Relaxed structures from a DFT study of Mg on Si's site in SiC (P63mc)

They can include metastable forms and reference structures, such as a clean host or a free molecule. Learned potentials proposed many of the starting structures, and made any amorphous part.

A periodic cell (C80MgSi79, net moment 2 μB), relaxed in HSE06:
160
Lattice="-6.1558 10.6622 0 7.6948 -2.6655 -10.0772 -12.3116 -5.3311 0" pbc="T T T"
Si -6.149 -5.29 -10.055
Si -3.075 -5.332 -10.074
Si -7.695 -2.659 -10.076
Si -4.618 -2.652 -10.073
Si -1.554 -2.671 -10.075
Si 1.499 -2.685 -10.066
Si 3.077 0.036 -10.056
Si -10.733 2.647 -10.06
Si -7.682 2.659 -10.074
Si 1.545 2.669 -10.072
C -6.156 -5.326 -8.177
C -3.078 -5.332 -8.188
C -7.696 -2.665 -8.188
C -4.617 -2.663 -8.187
C -1.54 -2.667 -8.188
C 1.539 -2.667 -8.186
C -9.235 0.001 -8.189
C -6.157 -0.001 -8.187
C -3.077 0.001 -8.191
C 0.002 -0.001 -8.189
C 3.081 0.005 -8.178
C -10.771 2.665 -8.18
C -7.694 2.664 -8.187
C -4.617 2.665 -8.188
C -1.537 2.668 -8.19
C 1.541 2.668 -8.187
C -6.156 5.33 -8.192
C -3.076 5.337 -8.193
C -0.001 5.337 -8.19
C 4.618 -2.646 -8.02
Si -4.617 -6.219 -7.553
Si -6.157 -3.551 -7.553
Si -3.079 -3.555 -7.557
Si 0.002 -3.556 -7.558
Si -7.698 -0.888 -7.559
Si -4.615 -0.886 -7.558
Si -1.539 -0.888 -7.561
Si 1.542 -0.89 -7.559
Si -9.233 1.776 -7.552
Si -6.155 1.777 -7.558
Si -3.076 1.779 -7.562
Si 0.001 1.779 -7.561
Si -7.693 4.442 -7.558
Si -4.612 4.447 -7.564
Si 1.534 4.448 -7.558
Si -1.539 4.451 -7.563
Si 4.618 -0.893 -7.522
Si 3.077 1.781 -7.55
Si -3.064 7.117 -7.54
Si -0.012 7.117 -7.537
C -9.237 -3.552 -5.658
C -6.159 -3.552 -5.664
C -3.079 -3.555 -5.666
C -10.774 -0.889 -5.662
C -7.699 -0.891 -5.667
C -4.615 -0.887 -5.664
C -1.539 -0.889 -5.666
C 1.545 -0.892 -5.665
C -9.231 1.777 -5.659
C -6.155 1.776 -5.665
C -3.076 1.777 -5.667
C 0.001 1.777 -5.667
C -10.774 4.443 -5.658
C -7.695 4.442 -5.663
C -4.616 4.444 -5.67
C -1.539 4.449 -5.667
C -6.154 7.106 -5.669
C -7.694 -6.197 -5.63
C -12.296 1.771 -5.639
C -3.09 7.101 -5.641
Si -6.161 -0.004 -5.053
Si 0.007 -0.004 -5.053
Si -4.616 2.671 -5.055
Si -1.538 2.674 -5.054
Si -9.233 -5.327 -5.029
Si -6.156 -5.326 -5.028
Si -7.697 -2.666 -5.039
Si -4.621 -2.668 -5.047
Si -1.535 -2.669 -5.049
Si -12.31 0.002 -5.034
Si -9.236 -0.001 -5.041
Si -3.076 0.001 -5.043
Si -10.77 2.665 -5.03
Si -7.693 2.666 -5.04
Si 1.537 2.667 -5.04
Si -9.234 5.331 -5.038
Si -6.154 5.331 -5.043
Si -3.08 5.332 -5.036
Si -4.618 7.993 -5.035
Si -1.538 7.999 -5.047
C -7.698 -2.668 -3.15
C -4.628 -2.673 -3.17
C -9.238 -0.002 -3.151
C -6.168 -0.009 -3.17
C 0.011 -0.007 -3.169
C -4.615 2.676 -3.169
C -1.538 2.677 -3.167
C -6.153 5.33 -3.154
C -7.683 7.991 -3.171
C -9.236 -5.331 -3.143
C -10.776 -2.667 -3.149
C -12.312 -0.001 -3.145
C -3.078 -0.004 -3.132
C -13.85 2.665 -3.149
C -10.769 2.668 -3.143
C -7.693 2.665 -3.149
C -12.309 5.33 -3.143
C -9.232 5.332 -3.149
C -3.077 5.328 -3.146
C -4.617 7.996 -3.146
Si -4.642 0.898 -2.563
Si -1.514 0.899 -2.563
Si -10.77 -4.444 -2.52
Si -7.694 -4.445 -2.518
Si -12.311 -1.774 -2.521
Si -9.236 -1.779 -2.52
Si -6.156 -1.782 -2.528
Si -3.078 -1.817 -2.529
Si -13.851 0.89 -2.52
Si -10.774 0.89 -2.519
Si -7.7 0.886 -2.525
Si -15.388 3.552 -2.519
Si -12.313 3.552 -2.518
Si -9.232 3.556 -2.517
Si -6.155 3.556 -2.525
Si -3.077 3.554 -2.525
Si -10.773 6.218 -2.515
Si -7.691 6.219 -2.521
Si -4.616 6.219 -2.52
Si -6.156 8.882 -2.525
C -4.83 1.011 -0.714
C -1.322 1.015 -0.712
C -9.234 8.697 -0.709
C -10.75 -4.442 -0.625
C -12.299 -1.76 -0.624
C -9.235 -1.78 -0.625
C -6.158 -1.784 -0.631
C -13.853 0.888 -0.623
C -10.776 0.891 -0.624
C -7.721 0.887 -0.628
C -12.316 3.545 -0.623
C -15.388 3.551 -0.623
C -9.233 3.553 -0.623
C -6.163 3.562 -0.627
C -3.076 3.557 -0.625
C -13.847 6.216 -0.624
C -10.787 6.193 -0.623
C -7.679 6.198 -0.626
C -4.614 6.219 -0.624
C -6.155 8.881 -0.628
Si -7.696 -2.671 -0.002
Mg -3.078 -0.019 -0.007
Si -13.852 2.662 0.001
Si -10.773 2.667 -0.001
Si -7.698 2.664 0
Si -12.315 5.318 0.001
Si -9.232 5.331 -0.002
Si -10.77 7.977 -0.009
Si -7.697 7.982 -0.007
Si -4.615 7.995 0

A periodic cell (C80MgSi79, charge +1, net moment 3 μB), relaxed in HSE06:
160
Lattice="-6.1558 10.6622 0 7.6948 -2.6655 -10.0772 -12.3116 -5.3311 0" pbc="T T T"
Si -0.008 -5.333 -10.071
Si 1.539 -2.658 -10.071
Si 4.619 -2.659 -10.073
Si -4.623 2.66 -10.071
Si -1.533 2.662 -10.072
Si -3.078 5.331 -10.076
Si 0.008 5.329 -10.071
C -6.157 -5.344 -8.202
C -3.079 -5.343 -8.202
C -7.707 -2.66 -8.203
C -4.617 -2.666 -8.158
C -1.528 -2.659 -8.202
C 1.542 -2.663 -8.186
C 4.617 -2.667 -8.187
C -9.236 0 -8.19
C -6.167 0.005 -8.202
C -3.067 0.007 -8.201
C 0.003 0.002 -8.188
C 3.079 0.001 -8.189
C -10.773 2.664 -8.19
C -7.697 2.664 -8.192
C -4.619 2.664 -8.184
C -1.536 2.667 -8.186
C 1.536 2.667 -8.191
C -6.158 5.33 -8.184
C -3.078 5.33 -8.187
C 0.001 5.331 -8.186
Si -4.618 -6.224 -7.565
Si -6.185 -3.57 -7.593
Si -3.05 -3.57 -7.592
Si 0.007 -3.554 -7.561
Si -7.7 -0.887 -7.565
Si -4.617 -0.856 -7.592
Si -1.534 -0.886 -7.565
Si 1.541 -0.887 -7.557
Si 4.613 -0.893 -7.561
Si -9.235 1.776 -7.56
Si -6.16 1.779 -7.562
Si -3.075 1.783 -7.56
Si 0.001 1.779 -7.558
Si 3.071 1.777 -7.563
Si -7.695 4.437 -7.562
Si -4.616 4.442 -7.557
Si -1.538 4.444 -7.557
Si 1.538 4.442 -7.558
Si -3.076 7.106 -7.558
Si 0 7.107 -7.558
C -7.71 -6.242 -5.665
C -6.364 -3.674 -5.737
C -2.873 -3.671 -5.736
C -9.26 -3.556 -5.666
C -10.776 -0.888 -5.662
C -7.701 -0.886 -5.665
C -1.533 -0.885 -5.666
C 1.54 -0.888 -5.663
C -4.616 -0.653 -5.736
C -12.311 1.775 -5.663
C -9.237 1.775 -5.664
C -6.165 1.795 -5.666
C -3.067 1.801 -5.665
C -0.004 1.779 -5.663
C -10.774 4.437 -5.665
C -7.683 4.427 -5.666
C -4.616 4.442 -5.663
C -1.537 4.448 -5.663
C -6.129 7.106 -5.666
C -3.075 7.102 -5.664
Mg -4.618 -2.667 -5.087
Si -6.167 -5.377 -5.026
Si -7.741 -2.652 -5.026
Si -1.494 -2.651 -5.026
Si -9.244 0.002 -5.037
Si -6.189 0.027 -5.025
Si -3.043 0.032 -5.027
Si 0.008 0.005 -5.039
Si 3.075 -0.001 -5.038
Si -10.775 2.656 -5.037
Si -7.704 2.66 -5.034
Si -4.617 2.67 -5.038
Si -1.53 2.679 -5.036
Si 1.524 2.672 -5.035
Si -9.227 5.289 -5.025
Si -6.151 5.329 -5.038
Si -3.077 5.329 -5.038
Si 0 5.333 -5.039
Si -4.601 8.001 -5.037
Si -1.54 7.98 -5.036
C -9.232 -5.33 -3.152
C 0.002 0.001 -3.151
C -4.618 2.665 -3.151
C -6.157 5.331 -3.152
C -3.079 5.33 -3.15
C -4.614 7.998 -3.151
C -10.776 -2.664 -3.148
C -7.702 -2.664 -3.145
C -12.312 0 -3.15
C -9.236 0.001 -3.148
C -6.16 0.004 -3.145
C -3.073 0.005 -3.146
C -13.851 2.661 -3.149
C -10.773 2.664 -3.148
C -7.696 2.665 -3.149
C -1.538 2.668 -3.149
C -12.314 5.324 -3.145
C -9.233 5.326 -3.145
C -7.688 7.999 -3.146
C -4.617 -2.666 -2.934
Si -10.772 -4.442 -2.521
Si -7.698 -4.445 -2.515
Si -12.313 -1.773 -2.517
Si -9.243 -1.775 -2.515
Si -6.186 -1.761 -2.496
Si -3.048 -1.76 -2.498
Si -13.851 0.885 -2.519
Si -10.776 0.887 -2.518
Si -7.701 0.893 -2.514
Si -4.616 0.892 -2.516
Si -1.531 0.894 -2.517
Si -12.314 3.545 -2.515
Si -9.233 3.547 -2.514
Si -15.389 3.554 -2.521
Si -6.156 3.554 -2.519
Si -3.079 3.554 -2.52
Si -10.773 6.185 -2.496
Si -7.691 6.218 -2.516
Si -4.617 6.22 -2.522
Si -6.146 8.888 -2.515
C -10.773 -4.445 -0.629
C -12.313 -1.775 -0.622
C -9.237 -1.777 -0.624
C -6.165 -1.772 -0.602
C -13.851 0.887 -0.623
C -10.774 0.888 -0.621
C -7.693 0.892 -0.625
C -4.616 0.888 -0.623
C -1.537 0.887 -0.627
C -15.392 3.555 -0.629
C -12.313 3.551 -0.624
C -9.23 3.554 -0.625
C -6.155 3.555 -0.625
C -3.079 3.553 -0.627
C -13.851 6.219 -0.622
C -10.774 6.209 -0.603
C -7.695 6.221 -0.624
C -4.62 6.222 -0.63
C -9.226 8.889 -0.604
C -6.154 8.885 -0.624
Si -10.775 -2.671 -0.011
Si -12.313 0 -0.002
Si -9.23 0.003 -0.009
Si 0.001 -0.001 -0.001
Si -13.857 2.666 -0.011
Si -10.769 2.668 -0.009
Si -7.692 2.668 0
Si -4.617 2.667 -0.002
Si -1.54 2.662 -0.011
Si -15.392 5.329 -0.004
Si -6.156 5.332 -0.003
Si -3.084 5.332 -0.013
Si -4.617 7.996 -0.003

A periodic cell (C80MgSi79, charge -2), relaxed in HSE06:
160
Lattice="-6.1558 10.6622 0 7.6948 -2.6655 -10.0772 -12.3116 -5.3311 0" pbc="T T T"
C -6.154 -5.332 -8.19
C -3.077 -5.331 -8.189
C -7.692 -2.664 -8.186
C -4.619 -2.668 -8.191
C -1.54 -2.661 -8.186
C 1.534 -2.667 -8.188
C 4.617 -2.667 -8.194
C -9.233 0.003 -8.19
C -6.157 0.001 -8.189
C -3.08 -0.002 -8.187
C 0 0.002 -8.19
C 3.079 -0.001 -8.19
C -7.693 2.666 -8.187
C -4.613 2.664 -8.186
C -1.54 2.662 -8.187
C 1.541 2.668 -8.189
C -6.156 5.33 -8.188
C -3.078 5.33 -8.192
C -0.001 5.332 -8.193
C -10.772 2.666 -8.004
Si -6.157 -3.564 -7.561
Si -3.081 -3.563 -7.563
Si -0.002 -3.556 -7.558
Si -7.703 -0.884 -7.561
Si -4.622 -0.892 -7.562
Si -1.538 -0.887 -7.555
Si 1.54 -0.888 -7.559
Si 4.626 -0.895 -7.565
Si -6.162 1.781 -7.561
Si -3.078 1.776 -7.556
Si 0.003 1.779 -7.558
Si 3.08 1.778 -7.562
Si -7.702 4.439 -7.561
Si -4.616 4.443 -7.56
Si -1.532 4.448 -7.565
Si 1.54 4.454 -7.565
Si -3.07 7.111 -7.566
Si -4.616 -6.24 -7.544
Si -9.251 1.788 -7.543
Si 0.018 7.118 -7.546
C -7.69 -6.223 -5.667
C -9.234 -3.554 -5.667
C -6.159 -3.554 -5.662
C -3.08 -3.553 -5.668
C -10.772 -0.882 -5.666
C -7.695 -0.891 -5.661
C -4.621 -0.891 -5.669
C -1.537 -0.886 -5.664
C 1.538 -0.888 -5.666
C -6.151 1.777 -5.661
C -3.077 1.775 -5.664
C 0.002 1.777 -5.666
C -7.695 4.442 -5.658
C -4.617 4.442 -5.663
C -1.541 4.442 -5.67
C -6.158 7.108 -5.665
C -3.079 7.107 -5.671
C -12.331 1.766 -5.639
C -9.212 1.767 -5.636
C -10.772 4.465 -5.637
Si -10.773 2.665 -5.059
Si -6.154 -5.33 -5.032
Si -10.773 -2.658 -5.043
Si -7.697 -2.667 -5.038
Si -4.619 -2.668 -5.041
Si -1.544 -2.666 -5.042
Si -9.231 0.001 -5.032
Si -6.158 -0.001 -5.04
Si -3.081 -0.004 -5.041
Si 0.002 0.002 -5.018
Si 3.084 -0.004 -5.043
Si -7.692 2.663 -5.031
Si -4.614 2.664 -5.036
Si -1.537 2.669 -5.042
Si -9.236 5.335 -5.032
Si -6.157 5.332 -5.036
Si -3.076 5.332 -5.041
Si -0.004 5.331 -5.034
Si -4.614 7.996 -5.043
Si -1.541 7.993 -5.034
C -9.225 -5.336 -3.168
C -10.773 -2.655 -3.168
C -4.621 -2.668 -3.151
C -6.16 -0.001 -3.151
C -3.089 -0.007 -3.168
C -10.773 2.665 -3.154
C -1.538 2.674 -3.169
C -3.076 5.332 -3.154
C -7.705 7.991 -3.168
C -4.608 7.994 -3.169
C -7.698 -2.667 -3.147
C -12.312 -0.003 -3.145
C -9.234 -0.001 -3.144
C 0.001 0 -3.136
C -13.853 2.667 -3.145
C -7.689 2.669 -3.141
C -4.614 2.665 -3.147
C -12.313 5.332 -3.144
C -9.23 5.331 -3.144
C -6.153 5.334 -3.147
Si -10.751 -4.43 -2.505
Si -7.697 -4.447 -2.51
Si -12.311 -1.784 -2.519
Si -9.239 -1.777 -2.509
Si -6.159 -1.779 -2.518
Si -3.075 -1.776 -2.522
Si -13.85 0.889 -2.517
Si -10.775 0.888 -2.519
Si -7.697 0.89 -2.516
Si -4.617 0.884 -2.513
Si -1.56 0.899 -2.505
Si -15.395 3.558 -2.519
Si -12.311 3.553 -2.519
Si -9.236 3.552 -2.519
Si -6.151 3.558 -2.512
Si -3.07 3.555 -2.512
Si -10.771 6.217 -2.517
Si -7.695 6.223 -2.51
Si -4.611 6.226 -2.513
Si -6.156 8.862 -2.505
C -10.6 -4.343 -0.696
C -1.709 0.982 -0.697
C -6.158 8.692 -0.697
C -12.311 -1.781 -0.627
C -6.156 -1.777 -0.624
C -9.218 -1.741 -0.617
C -13.848 0.89 -0.623
C -10.778 0.887 -0.623
C -7.703 0.9 -0.622
C -4.657 0.884 -0.621
C -9.242 3.542 -0.623
C -15.39 3.557 -0.627
C -12.309 3.553 -0.622
C -6.155 3.557 -0.621
C -3.085 3.58 -0.62
C -13.811 6.215 -0.618
C -10.761 6.217 -0.622
C -7.714 6.187 -0.619
C -4.596 6.202 -0.62
C -9.234 8.884 -0.63
Si -10.751 -2.675 -0.017
Si -7.696 -2.667 -0.004
Si -12.315 -0.012 -0.006
Si -9.233 0.012 0
Si -6.171 0.002 -0.001
Si -3.081 0.02 -0.021
Mg 0.001 0.001 -0.025
Si -13.859 2.67 -0.005
Si -10.778 2.659 -0.001
Si -7.693 2.67 -0.002
Si -4.613 2.665 -0.006
Si -1.557 2.651 -0.019
Si -12.296 5.332 -0.001
Si -9.234 5.317 -0.001
Si -6.151 5.337 -0.005
Si -3.078 5.331 0
Si -15.385 5.354 -0.016
Si -10.764 8 -0.007
Si -7.677 7.984 -0.02
Si -4.637 7.99 -0.018

A periodic cell (C80MgSi79, charge -1, net moment 1 μB), relaxed in HSE06:
160
Lattice="-6.1558 10.6622 0 7.6948 -2.6655 -10.0772 -12.3116 -5.3311 0" pbc="T T T"
Si -6.16 -0.008 -10.075
Si -3.075 0.005 -10.076
Si 0.006 0.005 -10.074
Si -4.654 2.65 -10.063
Si -1.502 2.658 -10.06
C -6.158 -5.329 -8.187
C -3.083 -5.331 -8.188
C -7.695 -2.667 -8.188
C -4.617 -2.663 -8.19
C -1.538 -2.665 -8.19
C 1.541 -2.671 -8.192
C 4.617 -2.671 -8.191
C -9.229 -0.001 -8.186
C -6.156 -0.001 -8.187
C -3.076 0.004 -8.188
C 0.003 0.002 -8.187
C 3.077 -0.004 -8.192
C -10.773 2.665 -8.188
C -7.696 2.666 -8.191
C -4.621 2.667 -8.183
C -1.533 2.668 -8.18
C 1.54 2.666 -8.189
C -6.157 5.33 -8.192
C 0.004 5.33 -8.187
C -3.077 5.315 -8.012
Si -4.619 -6.222 -7.56
Si -6.155 -3.554 -7.558
Si -3.077 -3.553 -7.561
Si 0.007 -3.559 -7.564
Si -7.695 -0.89 -7.556
Si -4.615 -0.888 -7.557
Si -1.536 -0.888 -7.56
Si 1.54 -0.899 -7.561
Si 4.614 -0.899 -7.565
Si -9.235 1.777 -7.559
Si -6.157 1.779 -7.557
Si -3.077 1.784 -7.558
Si 0.002 1.777 -7.552
Si 3.076 1.772 -7.562
Si -7.691 4.446 -7.564
Si 1.537 4.446 -7.558
Si -0.004 7.104 -7.56
Si -4.607 4.453 -7.536
Si -1.547 4.454 -7.533
Si -3.077 7.085 -7.545
C -7.698 -6.22 -5.668
C -9.238 -3.558 -5.67
C -6.154 -3.552 -5.665
C -3.078 -3.552 -5.667
C -10.768 -0.889 -5.661
C -7.694 -0.89 -5.664
C -4.615 -0.887 -5.664
C -1.538 -0.888 -5.667
C 1.537 -0.89 -5.663
C -12.311 1.776 -5.659
C -9.234 1.777 -5.662
C -6.158 1.777 -5.667
C -3.077 1.784 -5.665
C 0.001 1.774 -5.659
C -10.774 4.442 -5.666
C -7.695 4.441 -5.669
C -6.151 7.104 -5.667
C -4.636 4.431 -5.636
C -1.517 4.433 -5.633
C -3.076 7.124 -5.641
Si -6.162 -5.332 -5.052
Si -9.23 5.331 -5.053
Si -3.077 5.329 -5.053
Si -7.7 -2.669 -5.045
Si -4.615 -2.663 -5.03
Si -1.531 -2.669 -5.046
Si -12.306 -0.002 -5.029
Si -9.231 -0.001 -5.037
Si -6.155 0.003 -5.043
Si -3.076 0.007 -5.043
Si 0 -0.003 -5.038
Si 3.075 -0.003 -5.043
Si -10.774 2.665 -5.04
Si -7.694 2.667 -5.042
Si -4.621 2.665 -5.031
Si -1.535 2.666 -5.029
Si 1.539 2.665 -5.039
Si -6.157 5.328 -5.033
Si -4.614 7.996 -5.034
Si -1.54 7.998 -5.035
C -9.237 -5.334 -3.152
C -10.778 -2.666 -3.151
C -7.709 -2.672 -3.17
C -6.156 0.009 -3.168
C -3.077 0.009 -3.168
C -7.693 2.668 -3.153
C -12.323 5.327 -3.169
C -9.223 5.329 -3.169
C -3.076 5.33 -3.151
C -7.682 7.991 -3.17
C -4.617 -2.657 -3.134
C -12.306 0.004 -3.141
C -9.232 0.001 -3.148
C -0.002 -0.002 -3.148
C -13.847 2.666 -3.146
C -10.77 2.669 -3.149
C -4.617 2.661 -3.144
C -1.539 2.664 -3.144
C -6.157 5.332 -3.144
C -4.615 7.996 -3.146
Si -10.773 6.206 -2.563
Si -10.777 -4.443 -2.519
Si -7.699 -4.439 -2.526
Si -12.315 -1.775 -2.516
Si -9.238 -1.779 -2.515
Si -6.187 -1.764 -2.513
Si -3.046 -1.763 -2.511
Si -13.852 0.887 -2.52
Si -10.769 0.892 -2.515
Si -7.69 0.89 -2.516
Si -4.616 0.881 -2.52
Si -1.542 0.888 -2.511
Si -15.388 3.553 -2.519
Si -12.312 3.554 -2.521
Si -9.229 3.558 -2.523
Si -6.154 3.554 -2.518
Si -3.079 3.553 -2.518
Si -7.692 6.226 -2.523
Si -4.614 6.219 -2.52
Si -6.153 8.882 -2.512
C -6.33 -1.693 -0.701
C -10.773 5.968 -0.713
C -9.059 8.97 -0.699
C -10.775 -4.44 -0.625
C -12.321 -1.765 -0.623
C -9.278 -1.777 -0.622
C -13.853 0.885 -0.624
C -10.773 0.897 -0.621
C -7.707 0.916 -0.623
C -4.616 0.881 -0.627
C -1.524 0.918 -0.619
C -12.319 3.538 -0.625
C -15.377 3.555 -0.623
C -9.226 3.55 -0.626
C -6.152 3.557 -0.623
C -3.082 3.554 -0.623
C -13.86 6.225 -0.63
C -7.684 6.227 -0.627
C -4.61 6.22 -0.623
C -6.112 8.882 -0.619
Si -13.851 -2.655 0
Si -10.792 -2.662 -0.001
Si -7.713 -2.642 -0.015
Si -12.311 0.005 -0.002
Si -9.234 0.001 -0.004
Si -6.172 -0.01 -0.016
Si -3.057 -0.009 -0.015
Si 0 -0.001 -0.004
Si -16.911 2.667 0.001
Si -4.617 2.654 -0.005
Si -15.393 5.334 -0.004
Si -6.15 5.334 -0.002
Si -3.08 5.327 -0.001
Mg -10.771 8.045 -0.011
Si -7.677 8.022 -0.011

A periodic cell (C80MgSi79, net moment 2 μB), relaxed in HSE06:
160
Lattice="-6.1558 10.6622 0 7.6948 -2.6655 -10.0772 -12.3116 -5.3311 0" pbc="T T T"
Si -0.002 -5.33 -10.071
Si 1.539 -2.665 -10.073
Si 4.62 -2.667 -10.074
Si -4.617 2.658 -10.065
Si -1.538 2.66 -10.067
Si 0.002 5.333 -10.071
C -6.156 -5.343 -8.207
C -3.079 -5.343 -8.207
C -7.706 -2.658 -8.209
C -4.616 -2.661 -8.17
C -1.526 -2.658 -8.208
C 1.543 -2.661 -8.184
C 4.618 -2.665 -8.185
C -9.236 0.001 -8.191
C -6.168 0.005 -8.209
C -3.066 0.007 -8.207
C 0.005 0.002 -8.189
C 3.08 0.002 -8.189
C -10.773 2.665 -8.191
C -7.698 2.665 -8.192
C -4.621 2.662 -8.179
C -1.533 2.666 -8.181
C 1.538 2.667 -8.191
C -6.159 5.33 -8.182
C -3.078 5.33 -8.187
C 0.003 5.331 -8.183
Si -4.617 -6.221 -7.566
Si -6.18 -3.564 -7.602
Si -3.052 -3.564 -7.601
Si 0.006 -3.552 -7.561
Si -7.695 -0.885 -7.566
Si -1.537 -0.884 -7.566
Si 1.541 -0.886 -7.557
Si 4.615 -0.891 -7.561
Si -4.616 -0.849 -7.567
Si -9.234 1.777 -7.56
Si -6.161 1.777 -7.555
Si -3.074 1.779 -7.554
Si 0.001 1.779 -7.556
Si 3.074 1.779 -7.564
Si -7.696 4.44 -7.56
Si -4.616 4.441 -7.556
Si -1.538 4.444 -7.557
Si 1.539 4.443 -7.557
Si -3.076 7.105 -7.559
Si 0 7.108 -7.558
C -6.373 -3.681 -5.752
C -2.864 -3.677 -5.752
C -7.707 -6.237 -5.664
C -9.257 -3.554 -5.667
C -10.773 -0.887 -5.662
C -7.696 -0.884 -5.668
C -1.536 -0.882 -5.669
C 1.541 -0.885 -5.663
C -4.616 -0.7 -5.747
C -12.309 1.778 -5.663
C -9.236 1.777 -5.664
C -6.171 1.798 -5.662
C -3.062 1.803 -5.661
C -0.002 1.78 -5.662
C -10.774 4.438 -5.665
C -7.688 4.433 -5.664
C -4.616 4.444 -5.661
C -1.534 4.452 -5.662
C -6.13 7.109 -5.665
C -3.074 7.105 -5.663
Si -6.162 -5.373 -5.017
Si -7.734 -2.647 -5.024
Mg -4.616 -2.647 -5.045
Si -1.498 -2.647 -5.026
Si -12.31 0.003 -5.04
Si -9.235 0.002 -5.039
Si -6.153 0.015 -5.045
Si -3.08 0.02 -5.047
Si 0.002 0.005 -5.04
Si 3.075 0.002 -5.038
Si -10.773 2.658 -5.036
Si -7.7 2.662 -5.033
Si -4.617 2.666 -5.041
Si -1.534 2.678 -5.038
Si 1.526 2.672 -5.036
Si -9.233 5.295 -5.017
Si -6.152 5.331 -5.038
Si -3.077 5.329 -5.039
Si -4.602 8.002 -5.038
Si -1.538 7.983 -5.035
C -9.232 -5.33 -3.152
C -12.311 0 -3.151
C -6.153 -0.007 -3.151
C -3.079 -0.006 -3.153
C 0 -0.001 -3.153
C -4.618 2.663 -3.152
C -6.157 5.331 -3.151
C -3.078 5.33 -3.151
C -4.616 7.998 -3.152
C -10.774 -2.664 -3.149
C -7.695 -2.665 -3.144
C -9.232 -0.001 -3.15
C -13.85 2.662 -3.149
C -10.772 2.664 -3.148
C -7.696 2.664 -3.149
C -1.538 2.666 -3.15
C -12.31 5.326 -3.139
C -9.236 5.327 -3.139
C -7.694 7.998 -3.145
C -4.618 -2.686 -2.981
Si -10.774 -4.444 -2.523
Si -7.694 -4.443 -2.516
Si -12.313 -1.776 -2.52
Si -9.233 -1.777 -2.517
Si -6.143 -1.786 -2.499
Si -3.09 -1.786 -2.5
Si -13.85 0.885 -2.52
Si -10.772 0.887 -2.52
Si -7.687 0.884 -2.522
Si -4.616 0.882 -2.522
Si -1.543 0.884 -2.525
Si -15.39 3.555 -2.522
Si -12.312 3.55 -2.513
Si -9.231 3.551 -2.513
Si -6.155 3.552 -2.521
Si -3.08 3.551 -2.524
Si -10.773 6.223 -2.483
Si -7.696 6.22 -2.517
Si -4.618 6.22 -2.524
Si -6.156 8.886 -2.517
C -10.773 -4.446 -0.631
C -12.312 -1.776 -0.627
C -9.235 -1.778 -0.625
C -6.17 -1.771 -0.6
C -13.851 0.886 -0.626
C -10.772 0.888 -0.625
C -7.69 0.891 -0.629
C -4.615 0.886 -0.624
C -1.538 0.886 -0.63
C -12.313 3.549 -0.623
C -15.392 3.555 -0.631
C -9.228 3.552 -0.625
C -6.154 3.555 -0.626
C -3.079 3.553 -0.629
C -13.849 6.219 -0.62
C -10.773 6.195 -0.59
C -7.697 6.221 -0.622
C -4.621 6.222 -0.631
C -9.22 8.891 -0.601
C -6.154 8.885 -0.624
Si -10.774 -2.671 -0.014
Si -12.311 0 -0.003
Si -9.227 0.003 -0.014
Si 0 -0.001 -0.004
Si -13.856 2.667 -0.009
Si -10.767 2.668 -0.007
Si -7.691 2.666 -0.002
Si -4.616 2.663 -0.004
Si -1.539 2.66 -0.016
Si -15.389 5.331 -0.004
Si -6.158 5.332 -0.004
Si -3.084 5.333 -0.016
Si -10.773 7.993 -0.007
Si -4.617 7.998 -0.004
